Relaxed structures from a DFT study of an N vacancy near the interface of Al2O3 on GaN(0001)

They can include metastable forms and reference structures, such as a clean host or a free molecule. Learned potentials proposed many of the starting structures, and made any amorphous part.

A reaction's end (Al52Ga75H5N74O79, charge +2), relaxed in r2SCAN:
285
Lattice="11.4785 0 0 -0.4415 11.47 0 -0.3313 -0.3754 23.6772" pbc="T T T"
N 0.793 10.099 0.048
N 8.731 2.523 0.123
N 2.516 4.022 0.081
N 10.908 4.817 0.142
N 6.546 0.197 0.226
N 0.33 1.71 0.196
N 4.777 6.289 0.193
N 6.978 8.536 0.171
N 3.91 9.388 0.193
N 1.691 7.076 0.255
N 10.032 7.83 0.317
N 9.152 10.917 0.289
Ga 5.171 1.515 0.675
Ga 2.152 2.209 0.724
Ga 10.482 3.025 0.803
Ga 7.389 3.792 0.795
Ga 4.291 4.494 0.774
Ga 1.214 5.266 0.819
Ga 3.481 7.606 0.848
Ga 5.67 9.847 0.843
Ga 2.546 10.646 0.768
Ga 10.968 11.355 0.814
Ga 8.3 0.76 0.867
Ga 9.539 6.026 0.889
Ga 6.574 6.77 0.889
Ga 0.348 8.371 0.861
Ga 8.691 9.113 0.914
N 5.188 1.474 2.652
N 2.11 2.221 2.68
N 10.5 2.991 2.737
N 7.396 3.751 2.732
N 4.303 4.51 2.72
N 1.221 5.281 2.748
N 2.542 10.641 2.718
N 10.953 11.392 2.747
N 8.288 0.718 2.782
N 9.605 6.035 2.807
N 6.524 6.811 2.804
N 3.435 7.582 2.769
N 0.35 8.347 2.781
N 8.721 9.113 2.824
N 5.651 9.877 2.767
Ga 6.506 0.21 3.382
Ga 3.433 0.956 3.354
Ga 0.355 1.711 3.38
Ga 8.736 2.494 3.414
Ga 5.624 3.233 3.369
Ga 2.541 3.992 3.38
Ga 10.946 4.761 3.422
Ga 7.838 5.523 3.435
Ga 4.744 6.29 3.4
Ga 1.668 7.062 3.416
Ga 10.059 7.834 3.429
Ga 6.957 8.608 3.45
Ga 3.87 9.379 3.395
Ga 0.796 10.132 3.42
Ga 9.18 10.908 3.42
N 6.513 0.198 5.321
N 3.424 0.95 5.304
N 0.344 1.705 5.326
N 5.638 3.237 5.31
N 2.536 3.997 5.326
N 4.751 6.302 5.334
N 3.866 9.37 5.334
N 8.736 2.482 5.35
N 10.94 4.761 5.359
N 7.843 5.529 5.357
N 1.66 7.055 5.351
N 10.058 7.823 5.362
N 6.962 8.607 5.374
N 0.781 10.118 5.353
N 9.178 10.897 5.356
Ga 11.386 -0.073 6.005
Ga 8.28 0.691 5.987
Ga 5.182 1.458 5.968
Ga 2.102 2.211 5.984
Ga 10.508 2.974 6.001
Ga 7.399 3.745 5.985
Ga 4.309 4.51 5.95
Ga 1.223 5.273 6.006
Ga 9.612 6.038 5.996
Ga 6.522 6.813 5.981
Ga 3.425 7.583 5.971
Ga 0.343 8.335 6.006
Ga 8.743 9.109 6.002
Ga 5.628 9.89 5.986
Ga 2.541 10.642 5.986
N 8.28 0.675 7.933
N 5.169 1.458 7.907
N 2.092 2.205 7.937
N 10.512 2.96 7.949
N 7.404 3.744 7.924
N 4.311 4.518 7.884
N 9.604 6.029 7.934
N 6.534 6.825 7.912
N 3.42 7.584 7.909
N 0.343 8.319 7.949
N 8.759 9.1 7.94
N 5.626 9.897 7.926
N 2.528 10.635 7.928
N -0.084 -0.092 7.95
N 1.213 5.268 7.966
Ga 5.624 3.237 8.525
Ga 2.567 3.985 8.543
Ga 4.76 6.311 8.499
Ga 6.971 8.628 8.532
Ga 6.5 0.216 8.586
Ga 3.418 0.935 8.586
Ga 0.34 1.672 8.624
Ga 8.732 2.458 8.554
Ga 10.902 4.756 8.589
Ga 7.836 5.537 8.568
Ga 1.673 7.065 8.585
Ga 10.062 7.798 8.596
Ga 3.857 9.371 8.553
Ga 0.784 10.091 8.616
Ga 9.187 10.889 8.592
N 4.772 6.329 10.415
N 6.466 0.267 10.542
N 3.388 0.924 10.539
N 8.735 2.458 10.486
N 5.617 3.25 10.454
N 2.598 3.977 10.496
N 7.807 5.537 10.524
N 10.065 7.76 10.543
N 6.981 8.671 10.46
N 3.848 9.377 10.489
N 9.205 10.894 10.534
N 0.331 1.632 10.607
N 10.877 4.749 10.56
N 1.695 7.034 10.563
N 0.793 10.024 10.575
Ga 7.387 3.723 11.042
Ga 1.227 5.22 10.996
Ga 10.475 2.931 11.131
Ga 4.367 4.569 11.066
Ga 6.502 6.87 11.069
Ga 3.483 7.591 11.098
Ga 8.766 9.116 11.091
Ga 5.625 9.925 11.07
Ga 8.272 0.678 11.188
Ga 5.106 1.534 11.198
Ga 2.103 2.212 11.16
Ga 0.336 8.242 11.246
Ga 2.529 10.609 11.2
Ga 9.533 6.025 11.262
Ga -0.519 11.273 11.294
H 8.324 0.632 12.722
O 1.163 5.016 12.83
O 6.574 7.371 12.837
O 7.31 3.341 12.862
O 4.807 4.812 12.897
O 3.868 7.501 12.904
O 9.067 8.965 12.92
O 5.331 9.976 12.886
O 4.646 2.025 12.989
O 1.817 2.411 12.996
O 10.419 2.997 13.068
O 9.034 6.135 13.119
O -0.25 10.697 13.089
O 2.56 10.825 13.085
O 0.236 7.852 13.154
Al 8.135 7.668 13.642
Al 5.617 3.352 13.725
Al 8.752 2.881 13.845
Al 0.556 3.563 13.76
Al 5.295 8.364 13.803
Al 4.03 6.055 13.925
Al 0.874 6.378 13.907
Al 4.157 10.848 13.946
Al 10.57 9.188 14.05
Al 2.98 2.353 14.346
Al 1.136 11.128 14.282
O 8.67 1.329 14.749
O -0.262 5.248 14.797
O 2.434 6.201 14.785
O 6.968 8.611 14.849
Al 9.376 5.735 14.871
O 5.554 0.455 14.968
O 4.113 3.648 14.951
O 4.252 9.395 14.987
O 8.986 4.017 15.133
O 5.084 6.843 15.079
O 9.676 7.63 15.078
O 3.079 0.742 15.194
O 0.431 0.775 15.15
O 6.646 2.961 15.199
O 0.74 9.626 15.231
O 9.455 10.235 15.218
Al 10.16 0.489 15.346
O 1.407 3.136 15.319
Al 7.035 1.164 15.561
O 7.556 5.947 15.645
Al 7.964 9.637 15.923
Al 6.514 7.313 16.115
Al 7.478 4.212 16.206
Al 4.519 0.828 16.455
Al 2.436 6.492 16.526
O 7.252 11.083 16.548
Al 0.638 1.983 16.553
Al -0.102 5.044 16.578
Al 4.3 3.964 16.659
Al 4.085 9.145 16.672
O 10.351 1.437 16.821
O 9.778 5.828 16.893
O 2.599 8.211 16.881
Al 0.999 9.112 16.883
O 0.776 6.46 16.965
Al 9.647 7.625 16.956
O 7.995 8.272 17.072
O 6.147 1.432 17.182
O 5.897 4.522 17.24
O 3.829 2.371 17.253
O 5.35 8.049 17.369
O 10.791 8.898 17.427
O 0.017 3.551 17.495
O 3.25 5.21 17.452
O 3.978 10.754 17.453
O 8.512 3.814 17.719
Al 9.56 2.44 17.993
Al 7.138 0.355 18.058
O 1.508 1.369 18.083
Al 9.115 5.378 18.538
O 1.563 9.847 18.49
O 8.488 1.181 18.741
Al 3.029 2.201 18.777
Al 5.865 4.643 18.987
O 9.694 7.204 18.969
Al 5.091 7.691 19.08
Al 10.261 9.296 19.094
Al 1.507 -0.059 19.218
Al 4.073 10.661 19.342
O 5.898 10.793 19.256
O -0.649 11.023 19.291
Al 0.276 3.497 19.38
O 2.122 3.649 19.36
O 10.674 4.962 19.435
Al 2.957 5.292 19.38
O 3.755 8.813 19.444
O 8.679 10.117 19.394
O 10.551 2.207 19.497
O 7.49 5.275 19.491
O 4.701 6.009 19.464
O 1.695 6.615 19.512
O 3.348 0.605 19.582
Al 9.846 0.505 19.68
O 4.907 3.38 19.745
Al 1.945 8.43 19.657
Al -0.197 6.665 19.794
Al 7.103 9.693 19.888
O 6.52 8.081 19.979
O 0.101 8.494 20.073
O 1.547 -0.281 21.147
Al 7.746 5.238 21.208
O 6.735 2.059 21.332
O 0.528 3.661 21.319
O 3.117 5.095 21.314
O 3.958 10.655 21.32
O 9.313 0.655 21.424
Al 5.176 2.765 21.431
O 10.775 6.325 21.549
O 2.032 8.66 21.478
O 3.397 2.255 21.565
O 8.913 3.943 21.58
Al 3.123 0.444 21.698
O 7.24 9.757 21.664
O 6.024 4.95 21.799
O 8.042 6.88 21.77
O 4.824 7.688 21.758
O 10.026 9.263 21.767
Al 0.465 9.588 21.781
Al 8.332 2.148 21.918
Al 2.237 3.635 21.872
Al 10.611 4.553 21.948
Al 6.632 8.075 21.922
Al 4.444 5.984 22.018
Al 3.651 9.044 22.018
Al 8.766 10.492 22.15
Al 9.657 7.537 22.175
H 6.065 4.512 22.691
H 6.256 -0.218 22.882
H -0.025 1.312 22.852
H 1.356 6.74 22.913
N 5.3 2.958 23.609
N 3.096 0.535 23.663

A reaction's end (Al52Ga75H5N74O79, charge +2), relaxed in r2SCAN:
285
Lattice="11.4785 0 0 -0.4415 11.47 0 -0.3313 -0.3754 23.6772" pbc="T T T"
N 0.788 10.096 0.033
N 8.732 2.496 0.125
N 2.523 4.021 0.086
N 10.928 4.817 0.149
N 6.971 8.521 0.149
N 6.547 0.173 0.226
N 0.33 1.706 0.19
N 4.772 6.276 0.211
N 3.906 9.377 0.191
N 1.691 7.073 0.255
N 10.03 7.823 0.29
N 9.15 10.902 0.279
Ga 5.158 1.484 0.688
Ga 2.158 2.206 0.718
Ga 10.492 3.026 0.806
Ga 7.348 3.757 0.755
Ga 4.308 4.474 0.771
Ga 1.23 5.262 0.83
Ga 3.481 7.594 0.848
Ga 0.351 8.368 0.849
Ga 5.664 9.825 0.845
Ga 2.543 10.642 0.756
Ga 10.968 11.35 0.807
Ga 8.298 0.734 0.872
Ga 9.568 6.014 0.9
Ga 6.553 6.749 0.88
Ga 8.686 9.099 0.904
N 5.188 1.454 2.66
N 2.111 2.211 2.676
N 10.502 2.984 2.735
N 7.396 3.744 2.704
N 4.309 4.495 2.718
N 2.54 10.631 2.71
N 10.951 11.384 2.739
N 8.287 0.705 2.782
N 1.226 5.274 2.756
N 9.611 6.026 2.808
N 6.526 6.798 2.794
N 3.434 7.573 2.771
N 0.348 8.339 2.771
N 8.72 9.101 2.813
N 5.651 9.861 2.766
Ga 6.506 0.194 3.385
Ga 3.43 0.944 3.355
Ga 0.357 1.701 3.378
Ga 8.734 2.487 3.404
Ga 5.628 3.219 3.364
Ga 2.546 3.981 3.38
Ga 10.952 4.752 3.427
Ga 7.838 5.51 3.425
Ga 4.744 6.277 3.396
Ga 1.668 7.056 3.417
Ga 10.06 7.827 3.428
Ga 6.958 8.592 3.446
Ga 3.867 9.368 3.393
Ga 0.795 10.123 3.415
Ga 9.181 10.896 3.418
N 6.515 0.187 5.322
N 3.423 0.941 5.304
N 0.344 1.697 5.322
N 8.736 2.474 5.341
N 5.641 3.227 5.306
N 2.538 3.988 5.326
N 7.844 5.519 5.349
N 4.752 6.293 5.33
N 3.865 9.362 5.331
N 0.78 10.11 5.347
N 10.941 4.753 5.36
N 1.659 7.048 5.351
N 10.058 7.816 5.359
N 6.963 8.597 5.369
N 9.179 10.887 5.352
Ga 4.311 4.501 5.949
Ga 11.387 -0.082 6.004
Ga 8.282 0.683 5.984
Ga 5.182 1.449 5.966
Ga 2.102 2.203 5.985
Ga 10.507 2.965 5.999
Ga 7.401 3.737 5.983
Ga 1.225 5.265 6.007
Ga 9.611 6.03 5.994
Ga 6.523 6.803 5.978
Ga 3.426 7.574 5.97
Ga 0.343 8.328 6.007
Ga 8.742 9.101 6.002
Ga 5.629 9.879 5.984
Ga 2.54 10.634 5.986
N -0.083 -0.098 7.949
N 8.283 0.67 7.928
N 5.17 1.451 7.903
N 2.091 2.199 7.936
N 10.512 2.953 7.947
N 7.406 3.738 7.921
N 4.311 4.511 7.881
N 9.603 6.022 7.932
N 6.535 6.818 7.909
N 3.42 7.576 7.907
N 0.342 8.313 7.949
N 8.759 9.094 7.939
N 5.626 9.889 7.922
N 2.526 10.628 7.925
N 1.214 5.262 7.966
Ga 5.626 3.23 8.523
Ga 2.567 3.978 8.545
Ga 4.761 6.304 8.498
Ga 6.971 8.621 8.533
Ga 6.503 0.208 8.581
Ga 3.418 0.928 8.584
Ga 0.341 1.666 8.626
Ga 8.733 2.451 8.554
Ga 10.902 4.749 8.589
Ga 7.836 5.53 8.569
Ga 1.673 7.058 8.586
Ga 10.061 7.791 8.597
Ga 3.857 9.365 8.55
Ga 0.783 10.085 8.618
Ga 9.187 10.883 8.593
N 5.619 3.246 10.449
N 4.771 6.324 10.414
N 6.472 0.26 10.532
N 3.39 0.918 10.534
N 8.737 2.453 10.485
N 2.597 3.973 10.498
N 7.806 5.533 10.525
N 10.063 7.756 10.543
N 6.98 8.668 10.46
N 3.848 9.374 10.485
N 9.205 10.89 10.535
N 0.332 1.628 10.609
N 10.875 4.744 10.56
N 1.693 7.028 10.564
N 0.792 10.019 10.576
Ga 7.388 3.718 11.042
Ga 1.225 5.213 11
Ga 10.476 2.926 11.135
Ga 4.369 4.563 11.066
Ga 6.5 6.867 11.073
Ga 3.482 7.589 11.093
Ga 8.765 9.112 11.094
Ga 5.624 9.924 11.073
Ga 8.273 0.675 11.19
Ga 5.113 1.524 11.188
Ga 2.106 2.206 11.163
Ga 0.335 8.237 11.248
Ga 2.529 10.604 11.199
Ga 9.532 6.021 11.264
Ga -0.519 11.269 11.297
H 8.321 0.634 12.725
O 1.145 5.01 12.834
O 6.567 7.38 12.839
O 7.314 3.337 12.86
O 4.809 4.808 12.896
O 3.87 7.51 12.897
O 9.064 8.965 12.923
O 5.322 9.995 12.886
O 4.675 1.991 12.975
O 1.817 2.408 12.998
O 10.418 2.992 13.072
O 9.03 6.139 13.119
O -0.255 10.698 13.093
O 2.552 10.821 13.079
O 0.227 7.846 13.153
Al 8.128 7.67 13.645
Al 5.615 3.333 13.72
Al 0.552 3.557 13.769
Al 5.285 8.384 13.802
Al 8.75 2.882 13.853
Al 4.034 6.065 13.914
Al 0.862 6.373 13.911
Al 4.146 10.883 13.951
Al 10.568 9.186 14.053
Al 1.137 11.116 14.283
Al 2.95 2.345 14.372
O 8.688 1.334 14.768
O -0.268 5.244 14.812
O 2.433 6.206 14.768
O 4.111 3.623 14.931
Al 9.368 5.738 14.872
O 6.965 8.619 14.851
O 5.565 0.461 14.985
O 4.242 9.414 14.983
O 8.981 4.025 15.134
O 5.075 6.856 15.078
O 9.667 7.628 15.086
O 3.095 0.719 15.182
O 0.452 0.767 15.171
O 6.653 2.96 15.195
O 0.733 9.612 15.229
O 9.46 10.235 15.222
O 1.419 3.121 15.322
Al 10.179 0.488 15.361
Al 7.044 1.172 15.569
O 7.551 5.954 15.646
Al 7.966 9.641 15.922
Al 6.505 7.32 16.111
Al 7.472 4.216 16.21
Al 4.525 0.839 16.468
Al 2.428 6.501 16.508
Al 0.672 1.978 16.591
Al 4.274 3.963 16.634
Al -0.123 5.063 16.599
O 7.261 11.086 16.552
Al 4.085 9.162 16.669
O 10.377 1.408 16.852
O 9.761 5.836 16.93
O 0.762 6.492 16.937
O 2.605 8.217 16.887
Al 0.997 9.105 16.883
Al 9.633 7.625 16.965
O 7.988 8.284 17.081
O 6.157 1.442 17.195
O 3.825 2.37 17.243
O 5.872 4.529 17.216
O 3.212 5.199 17.415
O 5.356 8.074 17.365
O 10.789 8.887 17.437
O 0.006 3.551 17.489
O 3.993 10.764 17.466
O 8.522 3.809 17.708
Al 9.577 2.449 17.986
Al 7.15 0.357 18.055
O 1.548 1.421 18.13
O 1.567 9.872 18.482
Al 9.096 5.368 18.59
O 8.488 1.194 18.749
Al 3.208 2.298 18.882
Al 5.777 4.658 18.961
O 9.668 7.202 19.017
Al 5.081 7.695 19.068
Al 10.283 9.318 19.093
Al 1.537 -0.014 19.213
Al 4.095 10.671 19.349
O 5.924 10.796 19.268
O -0.625 11.036 19.302
Al 0.297 3.48 19.373
O 2.123 3.685 19.366
O 10.697 4.963 19.434
Al 2.919 5.325 19.369
O 4.643 6.025 19.38
O 3.764 8.832 19.449
O 8.694 10.124 19.375
O 10.551 2.206 19.502
O 7.453 5.146 19.514
O 1.681 6.649 19.483
O 3.403 0.628 19.617
Al 1.948 8.456 19.645
Al 9.857 0.505 19.654
O 4.802 3.322 19.662
Al -0.194 6.672 19.782
Al 7.125 9.662 19.849
O 6.532 8.048 19.968
O 0.106 8.511 20.071
O 1.577 -0.253 21.144
Al 7.461 4.427 21.105
O 6.926 2.636 21.251
O 0.541 3.646 21.325
O 3.083 5.137 21.316
O 3.995 10.657 21.339
O 9.287 0.62 21.406
Al 5.168 3.048 21.544
O 10.822 6.34 21.549
O 2.034 8.679 21.466
O 3.432 2.315 21.583
O 9.067 3.85 21.577
O 5.825 4.847 21.644
O 7.24 9.729 21.634
Al 3.167 0.481 21.678
O 4.802 7.666 21.746
O 10.021 9.26 21.747
O 7.999 6.805 21.849
Al 0.484 9.614 21.764
Al 8.472 2.133 21.946
Al 2.236 3.662 21.874
Al 10.658 4.574 21.947
Al 6.576 8.07 21.887
Al 4.476 5.935 22.032
Al 3.65 9.039 22.014
Al 9.7 7.539 22.145
Al 8.755 10.462 22.143
H 7.879 6.387 22.739
H -0.005 1.314 22.846
H 6.234 -0.275 22.884
H 1.364 6.728 22.912
N 5.294 2.884 23.629
N 3.094 0.529 23.653

A reaction's end (Al52Ga75H5N74O79, charge +2), relaxed in r2SCAN:
285
Lattice="11.4785 0 0 -0.4415 11.47 0 -0.3313 -0.3754 23.6772" pbc="T T T"
N 10.893 4.813 0.037
N 0.792 10.095 0.04
N 8.715 2.517 0.082
N 2.519 4.019 0.085
N 6.543 0.18 0.224
N 0.334 1.697 0.176
N 4.779 6.273 0.203
N 1.687 7.071 0.245
N 6.972 8.53 0.169
N 3.905 9.373 0.186
N 10.024 7.827 0.313
N 9.148 10.904 0.291
Ga 5.165 1.502 0.683
Ga 2.159 2.202 0.712
Ga 10.495 3.017 0.759
Ga 7.331 3.803 0.763
Ga 4.301 4.482 0.779
Ga 1.203 5.258 0.789
Ga 3.481 7.589 0.841
Ga 0.348 8.367 0.849
Ga 5.66 9.833 0.844
Ga 2.548 10.642 0.754
Ga 10.97 11.347 0.807
Ga 8.292 0.739 0.873
Ga 9.546 6.025 0.878
Ga 6.558 6.758 0.871
Ga 8.682 9.099 0.92
N 5.188 1.46 2.659
N 2.11 2.213 2.669
N 10.5 2.988 2.698
N 7.394 3.747 2.709
N 4.303 4.502 2.724
N 1.213 5.274 2.723
N 2.542 10.634 2.708
N 10.953 11.387 2.738
N 8.288 0.712 2.779
N 9.612 6.027 2.791
N 6.528 6.801 2.789
N 3.434 7.573 2.764
N 0.351 8.343 2.771
N 8.721 9.106 2.825
N 5.65 9.867 2.767
Ga 6.504 0.201 3.383
Ga 3.431 0.948 3.351
Ga 0.355 1.708 3.365
Ga 8.737 2.495 3.392
Ga 5.625 3.224 3.364
Ga 2.538 3.987 3.367
Ga 10.948 4.752 3.41
Ga 7.84 5.514 3.419
Ga 4.746 6.282 3.393
Ga 1.667 7.053 3.405
Ga 10.063 7.827 3.423
Ga 6.957 8.596 3.445
Ga 3.866 9.37 3.39
Ga 0.798 10.127 3.414
Ga 9.184 10.901 3.417
N 6.519 0.191 5.319
N 3.425 0.945 5.301
N 0.346 1.703 5.312
N 8.744 2.48 5.33
N 5.642 3.232 5.304
N 2.537 3.993 5.315
N 10.944 4.755 5.347
N 7.85 5.525 5.342
N 4.756 6.298 5.328
N 1.662 7.049 5.342
N 3.867 9.366 5.328
N 0.785 10.115 5.347
N 10.063 7.818 5.355
N 6.967 8.6 5.368
N 9.186 10.892 5.35
Ga 4.31 4.506 5.942
Ga -0.085 -0.074 6.003
Ga 8.289 0.689 5.974
Ga 5.184 1.453 5.963
Ga 2.104 2.209 5.978
Ga 10.513 2.968 5.995
Ga 7.406 3.742 5.972
Ga 1.227 5.268 6.002
Ga 9.616 6.033 5.987
Ga 6.527 6.806 5.974
Ga 3.429 7.578 5.966
Ga 0.348 8.332 6.002
Ga 8.748 9.104 5.995
Ga 5.631 9.881 5.978
Ga 2.545 10.639 5.985
N 8.296 0.675 7.916
N 5.176 1.454 7.9
N 2.098 2.204 7.931
N 10.523 2.956 7.944
N 7.416 3.743 7.908
N 4.313 4.516 7.875
N 9.611 6.028 7.925
N 6.541 6.82 7.905
N 3.428 7.582 7.906
N 0.351 8.321 7.946
N 8.768 9.099 7.934
N 5.633 9.887 7.915
N 2.535 10.636 7.927
N -0.072 -0.088 7.951
N 1.221 5.266 7.963
Ga 8.74 2.456 8.544
Ga 5.635 3.238 8.509
Ga 2.573 3.979 8.547
Ga 4.768 6.306 8.495
Ga 6.981 8.622 8.524
Ga 6.516 0.208 8.561
Ga 3.422 0.937 8.589
Ga 0.355 1.674 8.634
Ga 10.908 4.754 8.582
Ga 7.844 5.533 8.562
Ga 1.68 7.064 8.58
Ga 10.069 7.796 8.592
Ga 3.863 9.371 8.55
Ga 0.793 10.092 8.62
Ga 9.197 10.889 8.587
N 5.633 3.257 10.429
N 4.782 6.325 10.414
N 6.498 0.25 10.504
N 3.398 0.932 10.541
N 8.743 2.458 10.474
N 2.604 3.974 10.505
N 7.818 5.537 10.517
N 10.074 7.761 10.541
N 6.996 8.666 10.452
N 3.856 9.383 10.489
N 9.221 10.896 10.532
N 0.353 1.642 10.627
N 10.882 4.749 10.552
N 1.702 7.038 10.559
N 0.805 10.031 10.584
Ga 7.395 3.724 11.04
Ga 1.232 5.222 10.986
Ga 10.478 2.932 11.125
Ga 4.379 4.56 11.062
Ga 6.514 6.869 11.066
Ga 3.493 7.592 11.087
Ga 8.778 9.118 11.09
Ga 5.642 9.923 11.054
Ga 8.285 0.679 11.177
Ga 5.154 1.518 11.155
Ga 2.127 2.219 11.214
Ga 0.345 8.248 11.242
Ga 2.541 10.622 11.212
Ga 9.539 6.025 11.259
Ga -0.508 11.283 11.3
H 8.332 0.657 12.714
O 1.136 5.037 12.818
O 6.586 7.375 12.835
O 4.816 1.898 12.932
O 7.317 3.366 12.861
O 4.777 4.77 12.908
O 3.884 7.502 12.89
O 9.079 8.977 12.923
O 5.364 9.982 12.874
O 1.809 2.459 13.066
O 10.394 3.002 13.061
O 9.037 6.14 13.117
O -0.246 10.733 13.103
O 2.569 10.859 13.105
O 0.239 7.879 13.157
Al 8.148 7.676 13.643
Al 5.599 3.288 13.704
Al 8.73 2.874 13.848
Al 0.488 3.617 13.762
Al 5.303 8.368 13.795
Al 4.032 6.057 13.908
Al 0.862 6.398 13.898
Al 4.195 10.876 13.906
Al 10.579 9.214 14.052
Al 1.138 11.166 14.302
Al 2.783 2.416 14.554
O 8.653 1.328 14.773
O -0.282 5.245 14.768
O 2.429 6.207 14.762
Al 9.357 5.727 14.874
O 6.976 8.606 14.855
O 5.506 0.454 15.017
O 4.072 3.592 14.958
O 4.253 9.407 14.96
O 8.981 4.004 15.141
O 5.085 6.839 15.068
O 9.672 7.616 15.089
O 0.409 0.808 15.183
O 6.628 2.953 15.197
O 0.734 9.659 15.236
O 9.455 10.235 15.232
O 2.99 0.784 15.269
Al 10.14 0.492 15.373
O 1.288 3.203 15.4
Al 7.004 1.161 15.577
O 7.555 5.935 15.656
Al 7.967 9.626 15.94
Al 6.511 7.305 16.111
Al 7.466 4.199 16.213
Al 4.476 0.837 16.488
Al -0.095 4.982 16.542
Al 2.427 6.489 16.507
Al 0.6 1.96 16.65
Al 4.077 9.153 16.646
O 7.237 11.073 16.551
Al 4.297 3.956 16.661
O 10.327 1.381 16.889
O 9.792 5.784 16.905
O 2.58 8.216 16.869
Al 1.008 9.157 16.883
O 0.777 6.391 16.954
Al 9.655 7.587 16.97
O 8.004 8.258 17.086
O 6.129 1.433 17.205
O 5.891 4.508 17.245
O 3.799 2.377 17.278
O 5.344 8.061 17.349
O 3.244 5.212 17.419
O 10.808 8.869 17.425
O 3.968 10.746 17.46
O -0.083 3.539 17.558
O 8.497 3.791 17.726
Al 9.539 2.431 18.028
Al 7.119 0.342 18.062
O 1.481 1.457 18.189
O 1.563 9.891 18.487
Al 9.124 5.337 18.559
O 8.458 1.165 18.769
Al 3.268 2.329 18.952
Al 5.821 4.632 18.999
O 9.71 7.13 18.959
Al 5.075 7.685 19.055
Al 10.306 9.345 19.069
Al 1.537 0.002 19.238
O 5.91 10.752 19.249
O -0.63 11.049 19.302
Al 0.311 3.404 19.389
O 2.128 3.697 19.36
Al 2.93 5.326 19.368
O 4.665 6.01 19.398
O 3.746 8.806 19.439
O 8.7 10.092 19.365
Al 4.085 10.651 19.351
O 7.487 5.237 19.471
O 1.67 6.639 19.489
O 3.398 0.621 19.605
O 10.491 2.197 19.562
O 10.632 4.885 19.633
Al 1.938 8.454 19.644
Al 9.832 0.478 19.669
O 4.807 3.322 19.666
Al -0.192 6.682 19.789
Al 7.124 9.645 19.851
O 6.509 8.046 19.963
O 0.097 8.517 20.051
O 1.577 -0.263 21.15
Al 7.521 5.293 21.196
O 6.67 2.058 21.276
O 0.566 3.581 21.327
O 3.092 5.126 21.318
O 3.977 10.627 21.325
O 9.275 0.574 21.413
Al 5.222 2.976 21.536
O 2.023 8.659 21.467
O 3.434 2.299 21.559
O 5.885 4.83 21.615
O 10.837 6.401 21.562
O 7.241 9.729 21.635
Al 3.176 0.467 21.682
O 8.816 4.038 21.704
Al 10.705 4.62 21.788
O 8.009 6.872 21.773
O 4.82 7.649 21.759
O 10.03 9.245 21.765
Al 0.477 9.601 21.775
Al 8.211 1.917 21.92
Al 2.261 3.642 21.881
Al 6.602 8.075 21.922
Al 4.49 5.913 22.027
Al 3.648 9.013 22.008
Al 9.64 7.53 22.175
Al 8.762 10.43 22.16
H 8.732 4.061 22.691
H 0.001 1.3 22.831
H 6.224 -0.245 22.88
H 1.36 6.747 22.903
N 5.282 2.912 23.646
N 3.101 0.529 23.651
